Relaxed structures from a DFT study of these cases:
- In in place of one Ta atom 0.8 Å below the Si-terminated TaSi2(10-12) surface
- In in place of one Ta atom 1.2 Å below the Si-terminated TaSi2(10-12) surface
- In in place of one Ta atom 3.3 Å below the Si-terminated TaSi2(10-12) surface
- In in place of one Ta atom 4.2 Å below the Si-terminated TaSi2(10-12) surface

They can include metastable forms, forms that only their symmetry keeps from distorting, and reference structures, such as a clean host or a free molecule. Many lattices were held, and may come from another functional. Learned potentials proposed many of the starting structures, and made any amorphous part.

A slab (1 In, 52 Si and 23 Ta atoms), relaxed in rev-vdW-DF2 with the first 24 atoms held:
76
Lattice="9.6002 0 0 0 10.607 0 0 0 23.9" pbc="T T F"
Si 1.147 6.573 5.538
Si 5.947 6.573 5.538
Si 3.547 10.157 5.5
Si 8.347 10.157 5.5
Si 2.4 2.47 5.988
Si 7.2 2.47 5.988
Si 3.654 5.536 6.361
Si 8.454 5.536 6.361
Ta 1.2 9.047 6.38
Ta 6 9.047 6.38
Ta 0 1.433 6.81
Ta 4.8 1.433 6.81
Ta 1.2 4.425 7.24
Ta 6 4.425 7.24
Si 3.654 7.937 7.259
Si 8.454 7.937 7.259
Si 2.4 0.395 7.632
Si 7.2 0.395 7.632
Si 3.547 3.315 8.12
Si 8.347 3.315 8.12
Si 1.147 6.899 8.082
Si 5.947 6.899 8.082
Si 0 9.819 8.569
Si 4.8 9.819 8.569
Si 1.256 2.265 8.924
Si 6.055 2.262 8.917
Ta 3.592 5.796 8.977
Ta 8.394 5.79 8.996
Ta 2.396 8.763 9.418
Ta 7.192 8.778 9.41
Ta 3.599 1.16 9.828
Ta 8.396 1.155 9.819
Si 1.25 4.679 9.815
Si 6.047 4.664 9.829
Si 4.8 7.759 10.237
Si 0.006 7.768 10.254
Si 1.144 0.045 10.705
Si 5.928 0.044 10.71
Si 3.549 3.659 10.651
Si 8.334 3.654 10.674
Si 7.15 6.573 11.149
Si 2.376 6.61 11.155
Ta 6.02 2.533 11.52
Ta 1.202 2.55 11.542
Si 3.636 9.629 11.56
Si 8.434 9.634 11.56
Ta 0.002 5.559 11.93
Ta 4.801 5.55 11.976
Si 3.66 1.426 12.429
Si 8.469 1.443 12.406
Ta 1.147 8.538 12.539
Ta 5.986 8.509 12.482
Si 2.393 4.5 12.747
Si 7.254 4.466 12.891
Si 1.129 0.468 13.226
Si 5.928 0.407 13.286
Si 3.483 7.414 13.339
Si 8.283 7.404 13.263
Si 4.774 3.34 13.616
Si 9.549 3.428 13.712
Ta 3.568 9.902 14.12
Ta 8.344 9.918 14.11
Si 1.305 6.329 14.168
Si 5.936 6.373 14.254
Ta 7.199 2.263 14.477
Ta 2.383 2.35 14.481
Ta 3.595 5.22 14.908
Si 6.01 9.115 15.18
Si 1.221 9.751 15.313
Si 4.828 1.157 15.381
Si 0.019 1.345 15.373
Si 9.462 7.803 15.381
Si 1.207 4.304 15.708
Si 4.134 7.686 15.692
In 8.042 5.008 15.834
Si 5.37 3.545 15.911

A slab (1 In, 52 Si and 23 Ta atoms), relaxed in rev-vdW-DF2 with the first 24 atoms held:
76
Lattice="9.6002 0 0 0 10.607 0 0 0 23.9" pbc="T T F"
Si 1.147 6.573 5.538
Si 5.947 6.573 5.538
Si 3.547 10.157 5.5
Si 8.347 10.157 5.5
Si 2.4 2.47 5.988
Si 7.2 2.47 5.988
Si 3.654 5.536 6.361
Si 8.454 5.536 6.361
Ta 1.2 9.047 6.38
Ta 6 9.047 6.38
Ta 0 1.433 6.81
Ta 4.8 1.433 6.81
Ta 1.2 4.425 7.24
Ta 6 4.425 7.24
Si 3.654 7.937 7.259
Si 8.454 7.937 7.259
Si 2.4 0.395 7.632
Si 7.2 0.395 7.632
Si 3.547 3.315 8.12
Si 8.347 3.315 8.12
Si 1.147 6.899 8.082
Si 5.947 6.899 8.082
Si 0 9.819 8.569
Si 4.8 9.819 8.569
Si 1.253 2.265 8.929
Si 6.055 2.266 8.923
Ta 3.589 5.795 8.975
Ta 8.398 5.792 8.992
Ta 2.395 8.764 9.416
Ta 7.19 8.777 9.411
Ta 3.598 1.162 9.824
Ta 8.397 1.152 9.82
Si 1.25 4.674 9.815
Si 6.053 4.667 9.828
Si 4.8 7.756 10.233
Si 0.004 7.766 10.258
Si 1.142 0.042 10.707
Si 5.931 0.052 10.708
Si 3.556 3.651 10.653
Si 8.329 3.653 10.687
Si 7.15 6.588 11.139
Si 2.376 6.608 11.156
Ta 1.201 2.549 11.55
Ta 6.013 2.549 11.532
Si 3.636 9.63 11.559
Si 8.426 9.632 11.564
Ta 0.005 5.55 11.924
Ta 4.795 5.544 11.961
Si 3.666 1.422 12.414
Si 8.476 1.458 12.415
Ta 5.975 8.512 12.468
Ta 1.133 8.524 12.552
Si 2.418 4.487 12.744
Si 7.271 4.475 12.931
Si 1.121 0.457 13.221
Si 5.943 0.404 13.269
Si 3.468 7.407 13.34
Si 8.236 7.352 13.32
Si 4.785 3.266 13.731
Si 9.525 3.499 13.76
Ta 3.572 9.91 14.119
Ta 8.354 9.896 14.11
Si 1.27 6.287 14.174
Si 5.999 6.328 14.181
Ta 2.386 2.315 14.462
Ta 7.201 2.285 14.48
Ta 3.635 5.225 14.904
Si 6.002 9.249 15.189
Si 1.219 9.706 15.298
Si 4.903 1.216 15.368
Si 0.021 1.345 15.353
Si 9.44 7.778 15.412
Si 4.253 7.682 15.65
Si 5.921 4.234 15.708
Si 1.273 4.271 15.727
In 8.403 5.312 16.502

A slab (1 In, 52 Si and 23 Ta atoms), relaxed in rev-vdW-DF2 with the first 24 atoms held:
76
Lattice="9.6002 0 0 0 10.607 0 0 0 23.9" pbc="T T F"
Si 1.147 6.573 5.538
Si 5.947 6.573 5.538
Si 3.547 10.157 5.5
Si 8.347 10.157 5.5
Si 2.4 2.47 5.988
Si 7.2 2.47 5.988
Si 3.654 5.536 6.361
Si 8.454 5.536 6.361
Ta 1.2 9.047 6.38
Ta 6 9.047 6.38
Ta 0 1.433 6.81
Ta 4.8 1.433 6.81
Ta 1.2 4.425 7.24
Ta 6 4.425 7.24
Si 3.654 7.937 7.259
Si 8.454 7.937 7.259
Si 2.4 0.395 7.632
Si 7.2 0.395 7.632
Si 3.547 3.315 8.12
Si 8.347 3.315 8.12
Si 1.147 6.899 8.082
Si 5.947 6.899 8.082
Si 0 9.819 8.569
Si 4.8 9.819 8.569
Si 1.252 2.266 8.928
Si 6.054 2.261 8.92
Ta 3.588 5.788 8.982
Ta 8.39 5.79 8.971
Ta 2.39 8.774 9.414
Ta 7.194 8.764 9.412
Ta 3.598 1.163 9.827
Ta 8.398 1.156 9.827
Si 1.245 4.678 9.825
Si 6.043 4.678 9.825
Si 9.59 7.746 10.232
Si 4.792 7.755 10.22
Si 1.118 0.049 10.696
Si 5.938 0.049 10.708
Si 8.332 3.64 10.705
Si 3.545 3.651 10.685
Si 2.373 6.58 11.152
Si 7.189 6.562 11.166
Ta 5.982 2.534 11.508
Ta 1.174 2.538 11.554
Si 3.659 9.638 11.564
Si 8.454 9.645 11.566
Ta 0.007 5.547 11.966
Ta 4.798 5.57 11.957
Si 3.656 1.447 12.411
Ta 1.188 8.527 12.434
Ta 5.986 8.533 12.405
Si 8.309 1.458 12.486
Si 2.397 4.498 12.784
Si 7.168 4.515 12.796
Si 1.128 0.402 13.241
Si 6.037 0.432 13.322
Si 3.525 7.418 13.282
Si 8.337 7.396 13.318
Si 4.887 3.22 13.822
Si 0.026 3.3 13.765
Ta 3.574 9.896 14.147
Si 6.005 6.439 14.202
Ta 8.391 9.879 14.16
Si 1.2 6.376 14.27
Ta 2.433 2.31 14.471
Ta 3.648 5.224 14.907
Ta 8.402 5.215 14.953
Si 6.001 8.933 15.039
Si 1.232 8.924 15.099
Si 4.836 1.225 15.4
Si 0.669 0.734 15.569
In 7.535 2.038 15.554
Si 1.214 4.34 15.725
Si 8.865 7.63 15.735
Si 3.948 7.675 15.693
Si 5.994 4.642 15.829

A slab (1 In, 52 Si and 23 Ta atoms), relaxed in rev-vdW-DF2 with the first 24 atoms held:
76
Lattice="9.6002 0 0 0 10.607 0 0 0 23.9" pbc="T T F"
Si 1.147 6.573 5.538
Si 5.947 6.573 5.538
Si 3.547 10.157 5.5
Si 8.347 10.157 5.5
Si 2.4 2.47 5.988
Si 7.2 2.47 5.988
Si 3.654 5.536 6.361
Si 8.454 5.536 6.361
Ta 1.2 9.047 6.38
Ta 6 9.047 6.38
Ta 0 1.433 6.81
Ta 4.8 1.433 6.81
Ta 1.2 4.425 7.24
Ta 6 4.425 7.24
Si 3.654 7.937 7.259
Si 8.454 7.937 7.259
Si 2.4 0.395 7.632
Si 7.2 0.395 7.632
Si 3.547 3.315 8.12
Si 8.347 3.315 8.12
Si 1.147 6.899 8.082
Si 5.947 6.899 8.082
Si 0 9.819 8.569
Si 4.8 9.819 8.569
Si 1.257 2.274 8.936
Si 6.056 2.268 8.935
Ta 3.569 5.773 8.959
Ta 8.393 5.779 8.966
Ta 2.402 8.761 9.432
Ta 7.195 8.769 9.41
Ta 3.61 1.169 9.841
Ta 8.405 1.175 9.831
Si 1.228 4.683 9.832
Si 6.033 4.668 9.828
Si 4.818 7.689 10.208
Si 9.576 7.757 10.228
Si 5.963 0.1 10.645
Si 1.129 0.074 10.718
Si 3.535 3.672 10.694
Si 8.344 3.664 10.691
Si 7.154 6.587 11.077
Si 2.387 6.58 11.158
Si 8.495 9.692 11.546
Ta 5.998 2.547 11.579
Ta 1.19 2.564 11.563
Si 3.546 9.703 11.557
Ta 4.784 5.571 11.988
Ta 9.563 5.588 11.984
Ta 1.176 8.539 12.424
Si 3.644 1.46 12.452
Si 8.455 1.46 12.451
In 5.889 8.455 12.746
Si 2.358 4.522 12.812
Si 7.169 4.541 12.803
Si 1.114 0.395 13.335
Si 5.917 0.501 13.379
Si 3.315 7.354 13.426
Si 8.429 7.432 13.384
Si 4.789 3.334 13.802
Si 9.593 3.286 13.827
Ta 3.511 9.927 14.131
Ta 8.333 9.914 14.154
Si 1.153 6.441 14.344
Si 5.982 6.231 14.443
Ta 2.385 2.293 14.518
Ta 7.196 2.358 14.529
Ta 8.381 5.257 14.941
Ta 3.572 5.25 14.973
Si 1.17 9.046 15.125
Si 0.039 1.275 15.387
Si 4.83 1.311 15.483
Si 5.917 9.624 15.481
Si 1.158 4.348 15.73
Si 4.323 7.735 15.652
Si 5.922 4.239 15.825
Si 8.84 7.697 15.776

A slab (1 In, 52 Si and 23 Ta atoms), relaxed in rev-vdW-DF2 with the first 24 atoms held:
76
Lattice="9.6002 0 0 0 10.607 0 0 0 23.9" pbc="T T F"
Si 1.147 6.573 5.538
Si 5.947 6.573 5.538
Si 3.547 10.157 5.5
Si 8.347 10.157 5.5
Si 2.4 2.47 5.988
Si 7.2 2.47 5.988
Si 3.654 5.536 6.361
Si 8.454 5.536 6.361
Ta 1.2 9.047 6.38
Ta 6 9.047 6.38
Ta 0 1.433 6.81
Ta 4.8 1.433 6.81
Ta 1.2 4.425 7.24
Ta 6 4.425 7.24
Si 3.654 7.937 7.259
Si 8.454 7.937 7.259
Si 2.4 0.395 7.632
Si 7.2 0.395 7.632
Si 3.547 3.315 8.12
Si 8.347 3.315 8.12
Si 1.147 6.899 8.082
Si 5.947 6.899 8.082
Si 0 9.819 8.569
Si 4.8 9.819 8.569
Si 6.06 2.234 8.877
Si 1.261 2.265 8.939
Ta 3.577 5.802 8.985
Ta 8.382 5.784 8.988
Ta 7.203 8.75 9.395
Ta 2.392 8.77 9.42
Ta 8.405 1.15 9.83
Si 1.23 4.695 9.834
Si 6.023 4.785 9.809
Ta 3.618 1.187 9.865
Si 4.8 7.758 10.219
Si 9.59 7.765 10.216
Si 1.137 0.065 10.735
Si 3.437 3.73 10.674
Si 8.43 3.674 10.667
Si 5.962 10.602 10.651
Si 2.371 6.592 11.169
Si 7.183 6.603 11.163
Ta 1.178 2.573 11.578
Si 3.645 9.642 11.555
Si 8.428 9.655 11.565
In 5.976 2.528 11.671
Ta 4.804 5.608 11.994
Ta 9.589 5.585 12.002
Si 3.461 1.388 12.445
Ta 1.168 8.528 12.41
Ta 5.97 8.563 12.414
Si 8.567 1.398 12.512
Si 2.392 4.546 12.839
Si 7.187 4.644 12.894
Si 3.514 7.436 13.3
Si 8.327 7.447 13.304
Si 1.163 0.356 13.415
Si 6.007 0.251 13.624
Si 9.591 3.352 13.836
Si 4.789 3.387 14.042
Ta 3.572 9.9 14.127
Ta 8.396 9.889 14.176
Si 1.178 6.469 14.336
Si 5.974 6.462 14.333
Ta 2.396 2.367 14.515
Ta 7.177 2.358 14.493
Ta 3.578 5.341 14.996
Ta 8.402 5.31 15.013
Si 6.033 8.825 15.105
Si 1.208 8.887 15.057
Si 4.79 1.341 15.398
Si 0.01 1.367 15.378
Si 8.622 7.738 15.721
Si 3.842 7.769 15.719
Si 1.181 4.393 15.761
Si 6.005 4.485 15.848
